Relaxed structures: AuLa on amorphous HfO2

The learned potential PET-MAD made the oxide and the electrode by melting and quenching. DFT then relaxed the atoms toward forces of 0.1 eV/Å.

A periodic stack of oxide and electrode (Au23Hf42La22O84), relaxed in r2SCAN:
171
Lattice="10.5 0 0 0 10.5 0 0 0 26.0048" pbc="T T T"
Hf 2.911 2.396 0.032
O 3.691 4.347 0.215
O 6.424 5.051 0.197
O 8.714 3.627 0.316
Hf 6.781 3.018 0.522
Hf 5.398 0.1 0.646
O 4.253 8.922 0.874
O 9.64 8.714 1.044
O 9.627 5.891 1.133
O 6.862 9.124 1.201
O 4.995 2.21 1.33
O 1.735 8.836 1.333
Hf 10.453 3.934 1.421
O 2.414 0.83 1.46
O 3.432 6.69 1.493
Hf 0.27 10.455 1.505
Hf 5.519 7.155 1.553
Hf 0.519 7.211 1.778
O 2.133 3.282 1.894
O 10.479 2.014 2.156
Hf 3.394 4.867 2.287
O 7.371 6.746 2.41
O 8.96 0.113 2.649
O 7.146 2.958 2.558
O 5.355 5.276 2.605
O 5.142 0.135 2.658
O 1.017 5.391 2.655
Hf 8.223 8.654 2.662
Hf 3.324 9.357 2.833
Hf 2.087 1.764 3.336
O 4.897 8.032 3.378
Hf 5.574 1.966 3.457
O 9.213 4.073 3.54
O 10.049 7.95 3.514
O 1.077 10.416 3.451
Hf 7.178 4.96 3.64
Hf 9.124 1.863 3.758
O 3.769 2.941 3.807
O 2.228 8.155 4.1
O 2.946 5.382 4.201
O 3.359 0.407 4.316
O 7.423 8.868 4.443
O 7.28 1.363 4.534
O 0.764 2.711 4.577
Hf 0.669 4.686 4.628
O 5.946 3.793 4.766
O 7.299 6.295 5.135
Hf 0.523 9.184 5.078
O 9.649 0.652 5.286
Hf 5.733 7.967 5.371
Hf 2.787 6.86 5.646
Hf 4.126 4.091 5.675
O 5.65 10.102 5.719
O 9.871 5.376 5.928
Hf 7.721 10.355 5.863
O 4.739 6.108 6.022
O 2.012 4.748 6.218
O 1.014 7.55 6.324
O 3.853 8.475 6.32
O 9.333 8.941 6.321
Hf 3.844 0.178 6.351
Hf 8.745 6.988 6.439
O 4.045 2.211 6.542
O 1.7 10.229 6.459
O 6.944 8.098 7.044
La 0.147 1.158 7.625
La 0.497 4.75 8.129
Au 7.582 1.387 8.188
La 5.73 6.361 8.445
La 2.054 8.554 8.436
La 4.58 2.579 9.02
Au 7.622 3.972 9.073
Au 3.1 5.457 9.15
Au 8.864 6.44 9.232
Au 4.679 10.008 9.192
La 7.926 9.178 9.265
Au 1.651 2.443 10.128
Au 0.128 10.406 10.372
Au 3.62 7.529 11.041
La 8.111 1.913 11.232
Au 10.308 4.311 11.172
La 0.368 7.514 11.521
La 2.909 0.075 11.753
La 3.124 4.595 12.075
Au 5.204 2.003 12.213
La 7.735 5.416 12.31
La 5.889 8.861 12.427
Au 8.814 9.683 12.547
La 0.507 2.277 13.554
Au 0.257 5.533 13.841
Au 0.929 9.719 14.021
Au 5.958 6.517 14.618
Au 4.647 10.369 14.717
La 7.581 0.807 14.842
La 5.331 3.567 14.812
Au 8.577 3.607 14.75
La 3.027 7.358 14.79
La 8.794 7.73 15.108
Au 2.453 4.041 15.319
Au 7.526 5.311 16.726
Au 0.718 8.45 16.688
La 2.593 0.504 16.905
Au 0.337 2.311 16.893
La 0.286 5.319 17.038
Au 9.134 10.195 17.069
Au 5.438 1.622 17.184
La 5.958 8.869 17.558
Au 3.058 7.476 17.777
La 8.206 2.437 18.17
La 4.18 4.609 18.359
O 10.013 5.913 19.205
O 2.732 1.06 19.263
Hf 7.918 5.979 19.294
O 7.293 7.841 19.422
O 5.994 5.215 19.634
O 5.4 9.797 19.627
Hf 1.152 2.242 19.801
O 1.738 4.161 19.922
O 9.696 1.995 20.141
Hf 4.425 0.881 20.443
O 4.311 3.133 20.409
Hf 0.882 6.098 20.709
O 8.1 4.511 20.819
Hf 6.777 9.028 20.986
O 8.725 9.923 21.018
Hf 6.136 3.82 21.126
O 2.961 6.099 21.158
Hf 8.362 1.418 21.541
O 1.189 7.992 21.534
O 3.316 9.885 21.507
O 2.018 2.129 21.706
O 6.389 0.315 21.838
Hf 2.972 3.995 21.841
O 9.641 6.568 21.781
Hf 3.161 7.899 22.196
O 5.235 7.959 22.153
Hf 9.85 8.726 22.301
O 0.986 4.86 22.397
O 4.877 4.646 22.519
O 7.801 8.152 22.539
O 4.377 1.531 22.557
O 7.048 2.71 22.575
Hf 8.968 4.838 22.638
O 0.534 0.096 22.702
O 9.606 2.862 22.861
Hf 2.696 0.518 23.128
O 8.327 0.607 23.672
Hf 6.087 1.212 23.719
O 7.287 5.58 23.674
Hf 6.402 7.653 23.826
O 2.955 3.804 23.943
O 2.94 6.497 23.883
Hf 10.257 1.368 24.015
O 2.844 9.071 23.988
O 9.747 8.82 24.225
Hf 1.381 5.162 24.429
O 9.845 5.404 24.394
O 6.279 9.594 24.54
Hf 4.819 4.817 24.572
O 1.699 1.421 24.688
O 5.744 3.057 24.736
O 4.234 0.91 25.101
O 4.974 6.94 25.287
O 7.746 7.582 25.397
Hf 8.334 9.635 25.376
Hf 2.993 7.791 25.598
O 0.97 3.646 25.723
Hf 8.29 5.701 25.655
O 9.83 0.573 25.851
O 7.056 1.072 25.913
O 1.345 6.642 25.894

A periodic stack of oxide and electrode (Au23Hf42La22O84), relaxed in r2SCAN:
171
Lattice="10.5 0 0 0 10.5 0 0 0 26.174" pbc="T T T"
O 7.857 2.247 0.168
O 4.649 9.812 0.199
Hf 0.75 4.272 0.32
O 6.9 6.207 0.318
O 9.386 7.644 0.325
O 7.221 9.37 0.378
O 9.59 0.073 0.537
Hf 1.172 0.546 0.563
Hf 4.775 6.008 0.645
O 3.218 7.526 0.759
Hf 7.615 4.309 0.93
Hf 1.022 7.442 0.901
Hf 3.773 3.069 1.144
O 5.396 1.704 1.238
Hf 7.601 7.734 1.407
O 0.837 5.716 1.812
O 1.878 3.351 1.893
O 9.723 3.719 1.887
O 2.412 10.128 1.92
Hf 9.119 1.673 2.025
O 5.574 7.543 2.144
Hf 4.104 9.075 2.122
O 4.459 4.816 2.207
O 0.478 0.99 2.485
O 7.375 3.033 2.53
O 7.45 5.621 2.696
O 0.483 8.254 2.674
O 7.753 0.551 3.047
O 3.99 2.505 3.146
Hf 5.924 1.72 3.256
O 8.121 8.113 3.326
O 4.983 10.373 3.301
Hf 0.663 4.012 3.506
Hf 1.312 9.924 3.716
O 3.221 8.515 3.877
O 9.456 2.726 4.068
Hf 7.996 4.225 4.21
Hf 4 4.29 4.189
Hf 6.387 6.958 4.219
O 2.202 5.265 4.329
O 9.841 5.422 4.291
Hf 9.867 7.471 4.327
O 9.976 10.004 4.428
O 5.973 3.537 4.517
O 4.626 6.177 4.779
Hf 7.949 9.969 4.856
O 2.573 0.285 5.135
O 6.224 8.739 5.109
O 6.233 0.92 5.206
O 1.201 2.817 5.16
O 1.042 8.139 5.268
O 7.416 5.827 5.406
Hf 2.727 7.025 5.4
Hf 4.492 9.971 5.366
O 8.838 8.208 5.843
O 3.91 3.256 5.947
Hf 9.754 2.132 6.062
O 7.917 3.242 6.089
O 8.632 0.465 6.428
Hf 2.476 1.88 6.507
Hf 5.802 2.595 6.474
O 3.897 8.378 6.457
O 4.422 0.901 6.937
O 0.657 1.092 7.102
La 10.32 9.288 7.318
La 8.472 5.05 7.681
Au 1.648 6.079 7.957
La 4.568 7.115 8.311
Au 5.795 4.03 8.843
La 0.082 2.278 9.326
La 4.863 0.821 9.473
Au 8.871 7.54 9.583
Au 1.927 10.262 9.581
Au 7.629 2.089 9.935
La 2.95 4.109 10.139
Au 10.027 5.012 10.545
La 1.299 7.535 10.754
Au 4.412 8.624 10.89
La 6.379 6.176 11.147
La 8.12 9.817 11.513
Au 5.584 3.266 11.827
La 1.317 0.898 12.321
Au 4.321 0.665 12.422
Au 3.501 5.811 12.599
La 8.588 3.202 12.663
Au 8.491 6.798 13.134
Au 0.148 8.834 13.502
Au 6.577 1.083 13.953
La 3.786 8.577 13.951
La 0.741 5.83 14.14
La 3.85 3.054 14.285
Au 9.374 0.733 14.476
Au 0.706 2.901 14.7
La 6.413 5.284 14.928
La 7.649 8.887 15.268
Au 3.48 6.09 15.707
Au 4.718 0.173 16.111
Au 9.234 4.283 16.146
Au 1.377 8.327 16.063
La 1.741 0.763 16.509
La 7.251 1.815 16.902
Au 9.525 10.069 17.248
Au 1.468 4.429 17.279
La 4.366 3.945 17.733
Au 7.176 5.091 17.802
La 9.996 6.884 17.947
La 3.783 8.13 18.015
Au 6.889 8.022 18.304
O 1.645 0.918 19.027
La 10.102 2.502 19.067
O 7.596 1.58 19.476
O 4.071 5.74 19.524
O 1.732 7.44 19.494
O 4.42 2.459 19.662
Hf 0.904 9.538 19.8
O 9.62 8.184 19.883
Hf 2.168 5.564 20.014
Hf 8.053 10.021 19.953
Hf 5.986 6.13 20.197
O 9.918 0.348 20.29
O 1.705 3.437 20.435
O 6.725 4.187 20.476
Hf 2.781 1.684 20.552
O 2.964 9.993 20.688
O 6.12 0.054 20.821
Hf 6.089 2.153 20.756
O 9.651 3.899 20.889
O 5.216 7.814 21.397
O 7.582 6.487 21.58
O 0.686 8.822 21.733
Hf 9.351 7.745 21.813
O 8.133 9.21 21.84
Hf 4.633 9.738 21.844
O 4.32 1.421 22.044
Hf 8.092 4.442 22.041
O 1.899 5.386 22.121
Hf 0.664 3.712 22.316
O 1.741 1.914 22.454
O 5.333 5.363 22.51
O 6.768 2.855 22.601
O 9.711 5.764 22.808
Hf 6.114 7.098 23.181
O 9.363 3.075 23.253
Hf 1.166 9.31 23.55
O 3.711 3.81 23.732
O 5.257 8.978 23.688
O 3.039 10.218 23.73
O 2.408 7.63 23.789
Hf 3.226 1.838 23.902
O 10.041 8.141 23.929
Hf 5.7 3.894 23.969
O 7.392 5.146 23.984
Hf 2.513 5.551 24.122
O 10.378 0.254 24.256
O 1.203 3.963 24.317
O 7.704 7.728 24.319
O 7.747 0.443 24.514
O 5.195 1.814 24.591
Hf 9.137 6.262 24.672
Hf 9.226 1.879 24.777
O 4.636 6.67 24.8
Hf 3.73 8.615 25.009
Hf 8.845 9.375 25.15
O 0.826 6.18 25.393
O 1.52 9.204 25.767
Hf 6.181 0.666 25.896
O 2.733 1.736 25.927
O 9.207 4.649 25.874
O 5.64 4.115 26.117
O 3.041 4.801 26.14
O 0.131 2.283 26.169

A periodic stack of oxide and electrode (Au23Hf42La22O84), relaxed in r2SCAN:
171
Lattice="10.5 0 0 0 10.5 0 0 0 26.5565" pbc="T T T"
Hf 8.316 4.272 0.032
Hf 8.228 9.134 0.21
O 1.865 10.402 0.346
Hf 5.66 6.482 0.574
O 9.71 7.813 0.583
O 4.412 10.272 0.733
O 2.218 2.554 0.849
O 2.036 5.144 0.902
O 7.108 0.413 1.021
O 10.068 4.794 1.105
O 1.622 7.632 1.226
O 7.382 5.621 1.349
O 6.666 8.277 1.251
O 10.357 1.912 1.416
O 4.106 7.779 1.493
O 4.753 2.113 1.666
O 7.939 3.181 1.807
Hf 2.845 0.701 2.009
O 9.21 9.856 2.004
Hf 0.93 3.595 2.123
O 4.703 5.491 2.089
Hf 8.584 1.308 2.377
Hf 5.834 9.747 2.423
Hf 2.878 6.459 2.465
Hf 0.009 8.275 2.493
O 1.438 9.864 2.795
Hf 4.747 3.632 2.917
Hf 8.178 5.122 3.165
O 2.736 4.258 3.266
O 9.013 6.995 3.293
O 4.061 10.165 3.329
O 6.928 0.711 3.47
O 1.902 1.853 3.496
O 1.14 6.685 3.606
O 9.787 3.939 3.674
O 6.306 4.515 3.849
O 6.173 8.871 4.181
O 9.452 1.25 4.311
O 3.479 7.218 4.323
Hf 0.852 0.148 4.529
O 10.152 9.018 4.504
O 4.571 2.617 4.66
Hf 2.628 3.048 5.189
O 7.809 5.846 5.229
Hf 4.253 8.89 5.172
Hf 9.018 7.503 5.343
Hf 7.298 10.486 5.307
Hf 10.046 3.013 5.497
Hf 1.922 6.269 5.534
O 2.47 10.009 5.523
Hf 5.777 5.495 5.639
O 1.093 4.338 5.653
O 3.613 4.971 5.785
O 1.005 1.728 5.959
O 5.421 10.481 6.121
O 5.473 7.344 6.247
O 7.407 1.753 6.268
O 8.016 8.922 6.343
O 0.025 6.78 6.357
Hf 5.422 2.009 6.685
O 3.375 2.439 6.982
O 5.906 4.085 7.002
La 2.386 0.365 7.778
Au 2.868 7.649 7.805
La 5.996 8.556 8.191
La 3.563 4.533 8.359
La 7.895 3.364 8.462
La 0.109 6.418 8.772
Au 5.585 1.37 9.32
Au 0.526 3.18 9.369
Au 7.833 6.593 9.956
Au 3.665 9.644 10.239
Au 4.291 6.926 10.377
La 10.01 0.555 10.704
Au 2.143 5.162 11.097
La 3.178 1.961 11.165
Au 7.569 2.03 11.362
La 5.909 4.604 11.475
La 6.479 9.592 11.745
La 1.57 8.056 11.966
La 9.744 4.214 12.128
Au 7.807 6.637 12.921
Au 9.464 9.2 13.186
Au 3.567 10.162 13.243
Au 5.21 2.126 13.481
La 4.788 7.376 13.759
La 2.607 4.064 13.972
La 8.061 1.193 14.449
La 1.054 0.465 14.823
Au 2.036 8.054 15.002
Au 7.245 8.786 14.954
Au 9.932 3.521 15.155
La 6.654 4.302 15.163
La 9.674 6.804 15.402
La 4.452 0.39 16.082
Au 4.132 5.411 16.139
Au 5.185 8.08 16.822
Au 1.506 4.362 16.864
Au 9.614 1.186 17.243
Au 0.241 9.086 17.199
Au 6.889 1.922 17.304
Au 2.096 1.623 17.663
Au 6.939 6.011 17.684
La 2.5 7.084 17.973
La 7.659 9.338 18.197
La 9.254 4.135 18.374
La 4.588 3.628 18.558
O 0.299 6.81 19.768
O 2.657 8.629 19.923
Hf 0.582 8.873 19.906
O 2.873 3.245 20.135
O 4.36 0.523 20.206
O 9.093 2.821 20.341
Hf 6.254 6.105 20.292
O 6.09 8.155 20.401
O 9.097 9.214 20.391
O 7.346 0.439 20.531
O 0.65 0.389 20.611
Hf 2.476 1.343 20.602
O 6.272 3.315 20.611
O 8.199 5.475 20.664
O 4.402 5.456 20.772
Hf 9.277 0.949 21.077
Hf 4.229 9.077 21.073
Hf 5.778 1.485 21.368
Hf 10.271 6.366 21.604
Hf 7.941 3.76 21.816
Hf 7.56 8.996 21.794
Hf 3.139 4.28 21.856
O 0.837 8.068 22.035
O 1.288 5.065 22.159
O 2.787 10.385 22.154
O 4.05 2.214 22.253
O 1.632 2.484 22.398
O 5.696 10.071 22.388
O 8.863 7.517 22.534
O 9.331 2.299 22.769
O 3.791 8.127 22.79
O 8.493 10.463 22.855
O 9.33 4.921 22.96
O 6.651 4.999 22.987
O 6.451 7.673 22.983
O 6.73 2.373 23.098
Hf 1.975 8.848 23.467
Hf 0.351 3.617 23.584
Hf 2.91 1.26 23.77
O 3.732 4.38 23.794
Hf 7.862 6.453 23.986
O 1.166 0.099 24.249
Hf 5.485 8.901 24.233
Hf 8.166 1.379 24.337
Hf 5.625 3.969 24.458
O 3.62 9.907 24.694
O 1.649 2.447 24.91
O 6.453 0.128 25
O 1.232 4.919 24.995
O 4.267 2.219 25.159
O 1.711 7.765 25.188
O 7.445 8.093 25.211
O 9.554 2.817 25.253
O 9.266 5.832 25.424
O 6.799 5.359 25.476
O 4.7 7.658 25.625
O 9.227 0.203 25.732
O 6.94 2.74 25.724
Hf 2.808 3.942 25.896
Hf 0.508 1.151 26.075
O 4.612 4.713 26.198
Hf 0.511 6.322 26.359
Hf 5.582 1.297 26.465
Hf 3.088 8.702 26.511
